Relaxed surfaces of Hf4C2In3 (P3m1)

Miller indices refer to the conventional cell with roughly a = 3.3 Å, c = 17.4 Å. A slab's termination, or an adsorbate's site, needn't be the most stable one. Unless it was free, the lattice is the bulk crystal's, which may come from another functional.

A (0001) slab (4 C, 8 Hf and 6 In atoms, net moment 0.4 μB), relaxed in r2SCAN with the first 13 atoms held:
18
Lattice="3.2938 0 0 -1.6469 2.8525 0 0 0 47.8339" pbc="T T F"
Hf 0 0 12.52
C 1.647 0.951 13.909
Hf 0 1.902 15.06
In 0 0 17.571
Hf 0 1.902 20.06
In 0 0 22.5
In 0 0 25.334
Hf 1.647 0.951 27.816
C 0 1.902 28.965
Hf 0 0 30.354
C 1.647 0.951 31.743
Hf 0 1.902 32.894
In 0 0 35.405
In 0 0 7.485
Hf 1.647 0.951 9.978
C 0 1.902 11.142
Hf 0 1.902 37.882
In 0 0 40.337

A (0001) slab with H added as an adsorbate (12 C, 1 H, 24 Hf and 18 In atoms, net moment 0.8 μB), relaxed in r2SCAN with the first 48 atoms held:
55
Lattice="0 5.7051 0 -4.9407 2.8525 0 0 0 47.8339" pbc="T T F"
In 0 0 6.227
In -1.647 2.853 6.227
In -3.294 5.705 6.227
Hf -1.647 0.951 8.721
Hf -3.294 3.803 8.721
Hf 0 3.803 8.721
C -3.294 1.902 9.881
C 0 1.902 9.881
C -1.647 4.754 9.881
Hf 0 0 11.27
Hf -1.647 2.853 11.27
Hf -3.294 5.705 11.27
C -1.647 0.951 12.659
C -3.294 3.803 12.659
C 0 3.803 12.659
Hf -3.294 1.902 13.81
Hf 0 1.902 13.81
Hf -1.647 4.754 13.81
In 0 0 16.321
In -1.647 2.853 16.321
In -3.294 5.705 16.321
Hf -3.294 1.902 18.81
Hf 0 1.902 18.81
Hf -1.647 4.754 18.81
In 0 0 21.25
In -1.647 2.853 21.25
In -3.294 5.705 21.25
In 0 0 24.084
In -1.647 2.853 24.084
In -3.294 5.705 24.084
Hf -1.647 0.951 26.566
Hf -3.294 3.803 26.566
Hf 0 3.803 26.566
C -3.294 1.902 27.715
C 0 1.902 27.715
C -1.647 4.754 27.715
Hf 0 0 29.104
Hf -1.647 2.853 29.104
Hf -3.294 5.705 29.104
C -1.647 0.951 30.493
C -3.294 3.803 30.493
C 0 3.803 30.493
Hf -3.294 1.902 31.644
Hf 0 1.902 31.644
Hf -1.647 4.754 31.644
In 0 0 34.155
In -1.647 2.853 34.155
In -3.294 5.705 34.155
H -1.647 0.951 36.59
Hf -3.341 1.929 36.629
Hf -1.647 4.7 36.629
Hf -4.894 4.781 36.629
In -4.934 2.849 39.13
In -1.647 2.86 39.13
In -3.3 5.701 39.13
